Relaxed structures from a DFT study of interstitial C at the coincidence interface of B20 CoSi(001) with O-terminated α-quartz SiO2(0001)

They can include metastable forms and reference structures, such as a clean host or a free molecule. Learned potentials proposed many of the starting structures, and made any amorphous part.

A slab (CCo81O84Si116, net moment 22.9 μB), relaxed in r2SCAN with the first 53 atoms held:
282
Lattice="8.7644 0 0 -4.3822 17.5288 0 0 0 35.24" pbc="T T F"
Si 1.779 1.91 15.223
Si 1.935 6.838 15.227
Si 5.923 9.866 15.174
Si 1.665 12.05 15.224
Si -2.712 14.77 15.237
Si 5.79 0.029 15.268
Si 5.902 5.007 15.296
O 5.599 11.293 15.894
O 2.257 5.487 15.989
O 2.32 0.68 16.086
O -2.026 13.551 16.119
O 5.605 1.396 16.151
O 0.958 2.953 16.174
O -3.425 15.816 16.23
O 1.158 16.252 16.186
O 5.63 6.295 16.271
O 6.083 8.739 16.335
O 1.351 13.187 16.349
O 1.503 8 16.36
O 1.635 10.843 16.373
O 6.093 3.86 16.478
Si -2.283 12.115 17.011
Si 5.41 2.585 17.376
Si 5.689 7.503 17.513
Co 2.191 9.478 17.699
Si 1.246 11.928 17.727
Si 1.324 3.064 17.773
Si 1.353 16.142 17.834
Si -3.097 16.15 17.826
Co 2.169 0.791 17.932
Co 6.529 5.221 17.875
Co 2.159 5.287 17.875
Si 1.224 7.343 17.906
Co -2.199 9.685 18.043
Co 2.145 14.01 18.05
Co 6.538 0.801 18.093
Co -2.212 14.024 18.121
Si -0.047 0.686 18.599
Si -0.047 5.081 18.567
Si -0.059 9.455 18.641
Si 4.325 13.792 18.649
Co 3.506 2.916 18.703
Si 4.292 5.077 18.677
Si 4.324 9.534 18.676
Co -0.844 11.763 18.687
Si 4.316 0.619 18.761
Co 7.871 2.94 18.836
Co -0.959 7.318 18.767
Co 3.523 7.393 18.766
Si -0.055 13.936 18.759
Co 3.342 11.687 18.855
Co -0.933 16.084 18.909
Co 3.48 16.097 18.883
O 3.843 3.486 6.537
O -0.76 5.769 6.503
O 3.69 8.124 6.611
O -0.45 11.107 6.555
O -0.425 16.068 6.571
O 7.139 1.267 6.734
O 3.515 12.85 6.78
O 1.091 4.45 7.747
O 6.398 2.264 7.756
O 1.151 9.533 7.788
O 1.088 14.442 7.922
O 2.409 15.054 7.931
O 2.391 5.027 8.037
Si -0.18 5.532 7.991
Si 3.534 3.783 8.1
Si 3.533 8.798 8.07
O 2.459 10.097 8.078
Si -0.072 10.657 8.056
Si 3.469 13.755 8.112
Si -0.098 15.623 8.084
Si 7.652 1.363 8.269
O 4.858 14.466 8.531
O 0.303 1.999 8.613
O 4.869 9.468 8.673
O 0.433 6.813 8.754
O -1.31 9.95 8.806
O 2.897 2.532 8.915
O 4.762 4.417 8.932
O 7.419 4.906 8.923
O -1.329 14.919 8.851
O 0.471 11.817 9.036
O 0.455 16.809 9.035
O 3.005 7.642 9.075
O 7.366 0.18 9.315
O 2.987 12.824 9.345
Si 6.144 9.566 9.648
Si -2.712 14.6 9.603
Si 1.51 2.203 9.672
Si 6.118 4.527 9.794
Si 1.615 7.202 9.771
Si 1.659 12.228 10.035
Si 1.664 17.112 10.046
O 6.435 8.156 10.388
O -2.51 13.229 10.439
O 1.641 0.848 10.52
O 6.432 3.109 10.527
O 1.101 8.462 10.643
O 1.17 3.417 10.682
O -3.095 15.762 10.656
O 1.9 5.981 10.789
O 5.813 10.659 10.8
O 2.119 15.775 10.825
O 5.871 5.643 10.946
O 2.117 10.937 10.895
O 5.528 0.692 11.108
O 1.07 13.342 11.06
Si -2.836 12.092 11.519
Si -2.984 17.125 11.494
Si 1.473 4.678 11.626
Si 6.087 7.116 11.56
Si 1.507 9.65 11.632
Si 5.98 2.114 11.722
Si 1.545 14.668 11.843
O 4.735 7.596 12.312
O 4.552 12.429 12.31
O 0.131 10.05 12.373
O 4.409 17.278 12.366
O 4.734 2.748 12.516
O 0.104 4.94 12.452
O -1.692 17.078 12.461
O 2.694 4.415 12.646
O -1.657 12.007 12.644
O 0.274 15.271 12.62
O 7.238 1.892 12.719
O -1.482 7.053 12.668
O 2.621 9.186 12.698
O 2.72 14.29 12.891
Si 8.181 0.794 13.449
Si 3.84 8.402 13.371
Si -0.637 11.011 13.388
Si -0.649 16.325 13.415
Si 3.78 3.596 13.49
Si -0.537 6.01 13.468
Si 3.832 13.283 13.467
O 0.698 1.521 14.087
O 0.285 17.455 14.109
O 0.655 6.792 14.223
O 4.75 9.493 14.162
O 0.442 11.906 14.205
O 4.721 4.652 14.303
O 4.942 14.137 14.266
O -1.427 10.05 14.434
O 3.053 2.633 14.539
O 3.241 7.38 14.455
O 3.068 12.245 14.478
O -1.494 15.452 14.476
O 7.267 0.054 14.586
O 7.303 5.21 14.55
Co 1.256 2.044 20.015
Si 6.474 4.24 20.007
Si 2.146 4.271 20.015
Co 5.619 6.389 20.035
Si 2.134 8.648 20.026
Co 1.222 10.756 19.988
Co 5.623 2.046 20.091
Co 1.251 6.404 20.053
Si 6.477 8.624 20.061
Co 5.618 10.804 20.112
Si -2.291 12.982 20.087
Si 2.11 13.04 20.113
Co -3.167 15.172 20.139
Si -2.285 17.419 20.124
Si 2.136 17.415 20.133
Co 1.236 15.185 20.175
Si -0.918 10.824 20.839
Si 3.467 2.068 20.886
Si 7.885 2.06 20.902
Si -0.896 6.432 20.857
Si 3.49 6.445 20.872
Si 3.483 10.821 20.909
Co 0.022 4.185 20.972
Co 4.376 4.186 20.951
Co -0.002 8.581 20.96
Co 4.391 8.581 20.975
Co 0 12.936 21.012
Co 4.363 12.961 21.029
Si -0.911 15.219 20.978
Si 3.486 15.218 20.955
Co 4.372 17.344 21.043
Co 0.014 17.356 21.044
Co 2.174 5.117 22.207
Co 6.568 5.103 22.181
Co -2.199 9.52 22.226
Co 2.171 9.515 22.211
Co 2.154 0.749 22.273
Co 6.577 0.768 22.283
Si 1.307 2.868 22.302
Si 5.67 2.883 22.306
Si 1.305 7.248 22.264
Si 5.689 7.242 22.27
Si 1.301 11.632 22.295
Si 5.678 11.638 22.319
Co -2.216 13.863 22.253
Co 2.2 13.889 22.276
Si -3.087 16.025 22.373
Si 1.301 16.044 22.375
Si -0.07 5.087 23.087
Si 4.306 5.067 23.084
Co -0.949 7.319 23.125
Co 3.443 7.305 23.122
Si -0.083 9.445 23.102
Si 4.307 9.447 23.112
Si -0.08 13.853 23.131
Si -0.068 0.683 23.188
Si 4.272 0.707 23.16
Co 3.433 2.927 23.165
Co 7.806 2.944 23.176
Co -0.955 11.688 23.186
Co 3.418 11.696 23.167
Si 4.321 13.845 23.178
Co -0.958 16.064 23.211
Co 3.416 16.098 23.256
Co 5.644 2.013 24.45
Co 1.242 6.394 24.397
Co 5.618 6.384 24.397
Co 1.255 10.732 24.396
Co 5.638 10.736 24.437
Co 1.206 1.998 24.503
Si 2.11 4.236 24.464
Si 6.514 4.265 24.524
Si 2.137 8.595 24.461
Si 6.525 8.615 24.518
Si -2.248 12.99 24.546
Co -3.138 15.14 24.52
Co 1.285 15.118 24.453
Si 2.151 12.96 24.585
Si -2.294 17.38 24.584
Si 2.135 17.425 24.665
Si 3.467 2.087 25.339
Co 4.369 4.22 25.317
Co -0.003 4.269 25.31
Si -0.875 6.459 25.297
Si 3.507 6.455 25.292
Co 0.009 8.587 25.308
Co 4.378 8.573 25.319
Co -0.002 12.956 25.281
Co -0.097 17.425 25.325
Si 7.887 2.125 25.371
Si -0.801 10.83 25.431
Si 3.499 10.819 25.352
Co 4.396 12.933 25.375
Si -0.804 15.203 25.383
Si 3.474 15.184 25.44
Co 4.349 17.329 25.529
Co 2.149 5.166 26.524
Co 6.514 5.225 26.59
Co -2.201 9.538 26.614
Co 2.176 9.46 26.575
Co -2.155 13.822 26.647
Co 2.167 0.734 26.718
Co 2.188 13.816 26.701
Co 1.475 16.334 26.703
Si 1.247 7.306 26.843
Co 6.699 1.022 26.889
Si 1.204 2.895 26.889
Si 5.609 3.064 26.923
Si 5.631 7.315 26.877
Co 1.1 11.591 26.888
Si 5.723 11.641 26.907
Si -3.005 15.905 26.887
Co 3.417 7.313 27.447
Co -0.933 7.385 27.431
Si 4.377 0.806 27.458
Co 3.409 3.03 27.48
Co 7.8 3.204 27.466
Si 4.346 5.171 27.496
Si -0.067 9.504 27.541
Si 4.335 9.466 27.509
Co 3.46 11.614 27.475
Si -0.046 13.661 27.48
Si -0.038 5.239 27.583
Si 4.426 13.699 27.583
Co -0.732 16.062 27.553
Co 3.585 15.78 27.675
Si 0.224 0.214 27.902
C 7.933 1.665 28.192
Si 1.49 15.139 28.607
Si 1.984 10.406 28.745
Si 2.343 5.761 28.791

A slab (Co81O84Si116, net moment 22.6 μB), relaxed in r2SCAN with the first 53 atoms held:
281
Lattice="8.7644 0 0 -4.3822 17.5288 0 0 0 35.24" pbc="T T F"
Si 1.779 1.91 15.223
Si 1.935 6.838 15.227
Si 5.923 9.866 15.174
Si 1.665 12.05 15.224
Si -2.712 14.77 15.237
Si 5.79 0.029 15.268
Si 5.902 5.007 15.296
O 5.599 11.293 15.894
O 2.257 5.487 15.989
O 2.32 0.68 16.086
O -2.026 13.551 16.119
O 5.605 1.396 16.151
O 0.958 2.953 16.174
O -3.425 15.816 16.23
O 1.158 16.252 16.186
O 5.63 6.295 16.271
O 6.083 8.739 16.335
O 1.351 13.187 16.349
O 1.503 8 16.36
O 1.635 10.843 16.373
O 6.093 3.86 16.478
Si -2.283 12.115 17.011
Si 5.41 2.585 17.376
Si 5.689 7.503 17.513
Co 2.191 9.478 17.699
Si 1.246 11.928 17.727
Si 1.324 3.064 17.773
Si 1.353 16.142 17.834
Si -3.097 16.15 17.826
Co 2.169 0.791 17.932
Co 6.529 5.221 17.875
Co 2.159 5.287 17.875
Si 1.224 7.343 17.906
Co -2.199 9.685 18.043
Co 2.145 14.01 18.05
Co 6.538 0.801 18.093
Co -2.212 14.024 18.121
Si -0.047 0.686 18.599
Si -0.047 5.081 18.567
Si -0.059 9.455 18.641
Si 4.325 13.792 18.649
Co 3.506 2.916 18.703
Si 4.292 5.077 18.677
Si 4.324 9.534 18.676
Co -0.844 11.763 18.687
Si 4.316 0.619 18.761
Co 7.871 2.94 18.836
Co -0.959 7.318 18.767
Co 3.523 7.393 18.766
Si -0.055 13.936 18.759
Co 3.342 11.687 18.855
Co -0.933 16.084 18.909
Co 3.48 16.097 18.883
O 3.846 3.489 6.539
O -0.754 5.766 6.502
O 3.688 8.123 6.613
O -0.455 11.115 6.559
O -0.42 16.077 6.575
O 7.141 1.264 6.73
O 3.513 12.858 6.778
O 6.398 2.262 7.749
O 1.088 4.447 7.758
O 1.147 9.534 7.789
O 1.081 14.441 7.929
O 2.402 15.054 7.934
O 2.389 5.027 8.034
Si -0.183 5.532 7.993
Si 3.532 3.784 8.102
Si 3.529 8.799 8.072
O 2.455 10.097 8.08
Si -0.075 10.659 8.058
Si 3.465 13.758 8.114
Si -0.102 15.625 8.087
Si 7.651 1.361 8.266
O 4.851 14.471 8.536
O 0.3 1.998 8.614
O 4.865 9.468 8.675
O 0.43 6.815 8.754
O -1.315 9.952 8.805
O -1.337 14.921 8.847
O 2.894 2.533 8.915
O 4.759 4.418 8.936
O 7.415 4.909 8.925
O 0.468 11.816 9.042
O 0.448 16.809 9.043
O 3.002 7.641 9.075
O 7.362 0.178 9.311
O 2.985 12.823 9.345
Si 6.141 9.566 9.649
Si -2.715 14.6 9.605
Si 1.508 2.2 9.672
Si 6.116 4.527 9.797
Si 1.613 7.199 9.772
Si 1.659 12.226 10.037
Si 1.664 17.111 10.048
O 6.434 8.156 10.389
O -2.511 13.225 10.435
O 1.643 0.841 10.513
O 6.431 3.109 10.527
O 1.101 8.457 10.649
O 1.169 3.409 10.69
O -3.093 15.756 10.666
O 1.899 5.973 10.783
O 5.809 10.658 10.803
O 2.12 15.773 10.825
O 5.869 5.643 10.949
O 2.119 10.934 10.894
O 5.532 0.691 11.113
O 1.072 13.339 11.064
Si -2.838 12.092 11.519
Si -2.986 17.125 11.495
Si 1.471 4.676 11.627
Si 6.085 7.117 11.561
Si 1.506 9.65 11.634
Si 5.979 2.116 11.724
Si 1.544 14.668 11.844
O 4.732 7.599 12.311
O 4.55 12.434 12.308
O 0.102 4.942 12.45
O 0.128 10.052 12.37
O 4.405 17.284 12.362
O 4.729 2.749 12.513
O -1.696 17.083 12.467
O 2.691 4.417 12.649
O -1.659 12.009 12.644
O 0.269 15.274 12.615
O 7.234 1.898 12.725
O -1.485 7.054 12.67
O 2.618 9.188 12.703
O 2.717 14.293 12.896
Si 8.179 0.797 13.449
Si 3.839 8.403 13.372
Si -0.638 11.012 13.387
Si -0.651 16.326 13.415
Si 3.779 3.597 13.49
Si -0.538 6.01 13.468
Si 3.831 13.284 13.467
O 0.699 1.522 14.086
O 0.285 17.455 14.109
O 0.655 6.792 14.222
O 4.75 9.493 14.163
O 0.441 11.906 14.205
O 4.722 4.651 14.302
O 4.941 14.137 14.267
O -1.427 10.051 14.434
O 3.053 2.634 14.54
O 3.242 7.379 14.457
O 3.068 12.246 14.477
O -1.493 15.451 14.476
O 7.267 0.054 14.585
O 7.304 5.21 14.552
Co 1.256 2.046 20.011
Si 6.478 4.248 20.008
Si 2.147 4.278 20.016
Co 5.62 6.394 20.04
Si 2.133 8.647 20.032
Co 1.221 10.755 19.994
Co 5.625 2.053 20.082
Co 1.256 6.409 20.055
Si 6.481 8.625 20.07
Co 5.617 10.799 20.12
Si -2.292 12.978 20.09
Si 2.107 13.034 20.116
Co -3.167 15.17 20.136
Si -2.283 17.419 20.115
Si 2.134 17.414 20.125
Co 1.235 15.18 20.17
Si -0.919 10.819 20.848
Si 3.472 2.076 20.878
Si 7.885 2.066 20.897
Co 4.377 4.197 20.949
Si -0.891 6.439 20.861
Si 3.491 6.449 20.877
Si 3.482 10.82 20.915
Si 3.485 15.209 20.949
Co 0.022 4.191 20.968
Co 0 8.586 20.971
Co 4.391 8.581 20.987
Co -0.005 12.93 21.02
Co 4.364 12.956 21.033
Si -0.912 15.212 20.974
Co 4.374 17.345 21.029
Co 0.015 17.353 21.031
Co 2.157 0.756 22.249
Co 2.18 5.122 22.216
Co 6.572 5.111 22.186
Co -2.201 9.522 22.243
Co 2.175 9.514 22.224
Co 6.579 0.765 22.266
Si 1.314 2.881 22.289
Si 5.677 2.89 22.29
Si 5.692 7.245 22.285
Si 1.306 7.25 22.273
Si 1.299 11.629 22.308
Si 5.678 11.638 22.334
Co -2.215 13.86 22.258
Co 2.194 13.879 22.275
Si -3.084 16.025 22.355
Si 1.294 16.032 22.36
Si 4.277 0.718 23.128
Co 3.448 2.938 23.147
Si -0.069 5.081 23.091
Si 4.315 5.072 23.093
Co -0.946 7.314 23.145
Co 3.445 7.309 23.138
Si -0.084 9.446 23.118
Si 4.311 9.452 23.131
Si -0.087 13.846 23.142
Si -0.064 0.693 23.157
Co 7.802 2.947 23.165
Co -0.96 11.696 23.215
Co 3.419 11.698 23.183
Si 4.318 13.843 23.178
Co -0.956 16.073 23.198
Co 3.414 16.09 23.22
Co 5.639 2.011 24.423
Co 1.242 6.377 24.408
Co 5.631 6.379 24.42
Co 1.255 10.732 24.413
Co 1.222 2.027 24.459
Si 2.124 4.236 24.462
Si 6.52 4.256 24.527
Si 2.142 8.596 24.48
Si 6.53 8.619 24.541
Co 5.637 10.746 24.463
Co 1.266 15.111 24.45
Co -3.144 15.159 24.499
Si -2.275 17.409 24.538
Si -2.251 13.011 24.582
Si 2.137 12.959 24.589
Si 2.111 17.375 24.609
Si 3.479 2.112 25.332
Si 7.88 2.077 25.345
Co -0.002 4.227 25.341
Co 4.394 4.217 25.339
Si -0.869 6.442 25.317
Si 3.517 6.456 25.306
Co 0.015 8.577 25.326
Co 4.384 8.58 25.346
Co -0.02 12.981 25.327
Co -0.077 17.46 25.305
Si 3.502 10.843 25.38
Co 4.39 12.979 25.395
Si -0.848 15.238 25.368
Si 3.48 15.229 25.408
Co 4.37 17.363 25.402
Si -0.796 10.834 25.457
Co 2.164 5.155 26.526
Co 2.142 0.797 26.646
Co 6.554 5.17 26.616
Co -2.198 9.544 26.641
Co 2.171 9.473 26.591
Co 6.534 0.838 26.657
Co -2.21 13.906 26.683
Co 2.196 13.881 26.687
Co 1.248 16.131 26.75
Si 1.253 2.915 26.875
Si 5.648 2.967 26.937
Si 1.251 7.282 26.87
Si 5.645 7.296 26.892
Co 1.093 11.624 26.923
Si 5.716 11.678 26.899
Si -3.113 16.078 26.938
Si 4.306 0.799 27.469
Co 3.431 3.049 27.494
Co 7.853 2.998 27.476
Si 4.388 5.164 27.496
Co -0.925 7.348 27.452
Co 3.424 7.301 27.463
Si 4.33 9.482 27.53
Co 3.475 11.677 27.494
Si -0.024 13.883 27.491
Co -0.911 16.138 27.506
Si -0.074 0.77 27.553
Si -0.043 5.15 27.586
Si -0.052 9.473 27.558
Si 4.365 13.864 27.578
Co 3.461 16.076 27.561
Si 1.716 15.066 28.745
Si 2.388 5.666 28.795
Si 2.056 10.397 28.761

A slab (CCo81O84Si116, net moment 13.7 μB), relaxed in r2SCAN with the first 53 atoms held:
282
Lattice="8.7644 0 0 -4.3822 17.5288 0 0 0 35.24" pbc="T T F"
Si 1.779 1.91 15.223
Si 1.935 6.838 15.227
Si 5.923 9.866 15.174
Si 1.665 12.05 15.224
Si -2.712 14.77 15.237
Si 5.79 0.029 15.268
Si 5.902 5.007 15.296
O 5.599 11.293 15.894
O 2.257 5.487 15.989
O 2.32 0.68 16.086
O -2.026 13.551 16.119
O 5.605 1.396 16.151
O 0.958 2.953 16.174
O -3.425 15.816 16.23
O 1.158 16.252 16.186
O 5.63 6.295 16.271
O 6.083 8.739 16.335
O 1.351 13.187 16.349
O 1.503 8 16.36
O 1.635 10.843 16.373
O 6.093 3.86 16.478
Si -2.283 12.115 17.011
Si 5.41 2.585 17.376
Si 5.689 7.503 17.513
Co 2.191 9.478 17.699
Si 1.246 11.928 17.727
Si 1.324 3.064 17.773
Si 1.353 16.142 17.834
Si -3.097 16.15 17.826
Co 2.169 0.791 17.932
Co 6.529 5.221 17.875
Co 2.159 5.287 17.875
Si 1.224 7.343 17.906
Co -2.199 9.685 18.043
Co 2.145 14.01 18.05
Co 6.538 0.801 18.093
Co -2.212 14.024 18.121
Si -0.047 0.686 18.599
Si -0.047 5.081 18.567
Si -0.059 9.455 18.641
Si 4.325 13.792 18.649
Co 3.506 2.916 18.703
Si 4.292 5.077 18.677
Si 4.324 9.534 18.676
Co -0.844 11.763 18.687
Si 4.316 0.619 18.761
Co 7.871 2.94 18.836
Co -0.959 7.318 18.767
Co 3.523 7.393 18.766
Si -0.055 13.936 18.759
Co 3.342 11.687 18.855
Co -0.933 16.084 18.909
Co 3.48 16.097 18.883
O -0.589 5.834 6.381
O 3.796 3.317 6.519
O 7.344 1.241 6.626
O 3.06 9.822 6.914
O -0.309 13.994 6.98
O 1.174 11.072 7.3
O 3.242 12.052 7.514
O -0.953 12.756 7.537
O 6.527 2.144 7.681
O 1.124 4.388 7.738
C 2.494 10.876 7.654
Si -0.135 5.507 7.873
Si 3.549 3.682 8.061
O 2.419 4.945 8.065
Si 7.762 1.217 8.192
Si -0.133 11.448 8.213
Si 3.512 9.095 8.344
O 2.541 14.523 8.297
Si 0.043 14.884 8.382
O 5.1 9.149 8.547
O -1.283 10.298 8.455
Si 3.528 13.215 8.634
O 0.595 16.405 8.626
O 0.382 1.818 8.678
O 7.457 4.803 8.74
O 0.415 6.781 8.728
O 5.022 13.83 8.71
O 4.789 4.356 8.849
O 2.954 2.441 8.941
O 2.928 7.697 8.883
O 1.317 13.949 8.901
O 2.645 10.365 8.978
O 2.999 17.479 9.107
O -1.269 14.79 9.267
Si 6.33 9.685 9.455
Si 1.573 2.149 9.722
Si 6.163 4.557 9.659
Si 1.591 7.229 9.718
O 0.38 11.732 9.702
Si -2.73 14.455 9.831
Si 1.608 16.997 9.793
O 3.088 12.693 10.092
O -2.036 8.442 10.439
O 5.76 10.871 10.41
O 1.103 8.556 10.528
O -3.286 15.831 10.458
O 5.44 0.76 10.637
O 6.442 3.226 10.558
O 1.209 3.458 10.593
O 5.97 5.865 10.605
Si 1.613 12.222 10.618
O 1.708 0.882 10.71
O 1.886 6.052 10.796
O 1.945 15.84 10.87
O -2.479 13.394 11.008
Si 6.355 7.194 11.424
Si 5.991 2.016 11.534
O 0.953 13.408 11.489
Si -2.898 17.02 11.49
Si 1.598 4.663 11.582
O 1.943 10.99 11.59
Si -2.736 11.929 11.596
Si 1.576 9.443 11.784
Si 1.677 14.739 12.015
O -1.481 16.724 12.236
O 7.29 1.574 12.41
O 2.944 4.353 12.418
O -1.147 6.905 12.387
O 5.131 7.506 12.447
O 2.922 8.8 12.353
O -1.425 11.461 12.415
O 4.839 2.544 12.541
O -4.144 17.098 12.531
O 0.342 4.775 12.605
O 4.755 12.068 12.586
O 3.079 14.253 12.657
O 0.37 9.486 12.855
O 0.675 15.335 13.109
Si 4.028 8.247 13.349
Si 8.224 0.695 13.408
Si 3.87 3.497 13.414
Si -0.426 5.921 13.437
Si -0.474 10.708 13.462
Si 3.962 13.173 13.457
Si -0.556 16.301 13.49
O 0.639 1.535 14.111
O 4.574 0.037 14.179
O 0.669 6.786 14.235
O 4.762 9.463 14.155
O 0.463 11.813 14.191
O 4.763 4.554 14.284
O 5.016 14.079 14.255
O 2.997 2.633 14.441
O 3.276 7.333 14.443
O 7.236 0.031 14.533
O 7.273 5.259 14.486
O 3.048 12.301 14.479
O -1.503 15.484 14.495
O -1.383 9.977 14.563
Co 1.252 2.034 20.023
Si 6.475 4.248 20.006
Si 2.147 4.277 20.017
Co 5.619 6.396 20.035
Si 2.137 8.648 20.029
Co 1.223 10.751 19.994
Co 5.621 2.05 20.086
Co 1.254 6.404 20.056
Si 6.481 8.627 20.069
Co 5.625 10.806 20.119
Si -2.287 12.989 20.098
Si 2.11 13.036 20.115
Co -3.168 15.181 20.12
Si -2.28 17.414 20.116
Si 2.131 17.414 20.125
Co 1.239 15.19 20.169
Si 3.477 2.074 20.885
Si 7.874 2.07 20.901
Co 4.373 4.194 20.947
Si -0.893 6.439 20.86
Si 3.491 6.447 20.877
Si -0.913 10.83 20.863
Si 3.488 10.824 20.914
Si 3.489 15.205 20.948
Co 0.023 4.188 20.967
Co 0.009 8.586 20.968
Co 4.384 8.581 20.979
Co 0.008 12.946 20.999
Co 4.361 12.95 21.035
Si -0.916 15.204 20.968
Co 0.01 17.352 21.042
Co 4.374 17.357 21.031
Co 2.178 5.114 22.217
Co 6.565 5.113 22.182
Co -2.211 9.5 22.229
Co 2.18 9.522 22.214
Co 2.164 0.758 22.251
Co 6.571 0.762 22.27
Si 1.309 2.881 22.301
Si 5.667 2.892 22.29
Si 1.31 7.249 22.268
Si 5.694 7.25 22.278
Si 1.29 11.634 22.313
Si 5.701 11.643 22.337
Co -2.22 13.878 22.27
Co 2.192 13.883 22.28
Si -3.094 16.021 22.341
Si 1.296 16.032 22.37
Si -0.074 5.085 23.086
Si 4.312 5.069 23.092
Co -0.94 7.315 23.128
Co 3.451 7.301 23.131
Si 4.329 9.45 23.123
Si -0.091 9.471 23.101
Si -0.077 13.842 23.131
Si -0.072 0.694 23.164
Si 4.271 0.692 23.172
Co 3.437 2.93 23.17
Co 7.79 2.953 23.154
Co -0.932 11.683 23.183
Co 3.419 11.704 23.19
Si 4.324 13.833 23.172
Co -0.973 16.105 23.182
Co 3.423 16.078 23.206
Co 5.601 2.012 24.413
Co 1.247 6.378 24.406
Co 5.635 6.375 24.412
Si 2.156 8.604 24.438
Co 1.282 10.722 24.421
Co 1.235 2.017 24.456
Si 2.12 4.236 24.495
Si 6.509 4.263 24.527
Si 6.525 8.62 24.512
Co 5.638 10.759 24.471
Co 1.294 15.129 24.469
Co -3.155 15.155 24.49
Si -2.239 12.995 24.571
Si 2.14 12.964 24.634
Si -2.289 17.381 24.614
Si 2.1 17.386 24.602
Si -0.932 15.155 25.202
Si 3.469 2.075 25.344
Si 7.873 2.109 25.301
Co -0.01 4.24 25.331
Co 4.376 4.221 25.341
Si 3.526 6.439 25.311
Si -0.873 6.46 25.309
Co 4.401 8.543 25.34
Co -0.001 8.604 25.291
Co -0.035 13.04 25.322
Si 3.516 10.824 25.357
Si -0.789 10.868 25.437
Co 4.409 12.943 25.4
Si 3.522 15.116 25.408
Co 4.306 17.385 25.366
Co -0.034 17.351 25.455
Co 2.244 9.432 26.542
Co 6.477 1 26.637
Co 2.173 5.157 26.578
Co 6.558 5.204 26.616
Si 1.31 7.335 26.616
Co -2.173 9.514 26.616
Co 2.138 0.795 26.705
Co 2.158 13.722 26.845
Co -2.207 13.922 26.773
Co 2.2 16.276 26.793
Si 1.249 2.964 26.89
Si 5.668 7.298 26.944
Co 1.133 11.484 26.861
Si 5.733 11.61 26.937
Si 5.626 3.084 27.015
Co 0.211 15.16 27.09
Co -3.92 16.029 27.33
Si -0.124 0.847 27.443
Co 7.836 3.014 27.449
Si -1.641 16.284 27.387
Si 4.362 0.894 27.501
Co 3.43 3.018 27.474
Si 4.304 5.168 27.529
Co 3.414 7.303 27.489
Co -0.831 7.356 27.492
Si 4.374 9.432 27.524
Si -0.042 9.504 27.526
Co 3.488 11.563 27.497
Si -0.074 5.094 27.585
Si -0.268 13.034 27.609
Si 4.428 13.633 27.632
Si 2.878 15.206 28.612
Si 1.582 6.373 28.744
Si 1.988 10.357 28.739
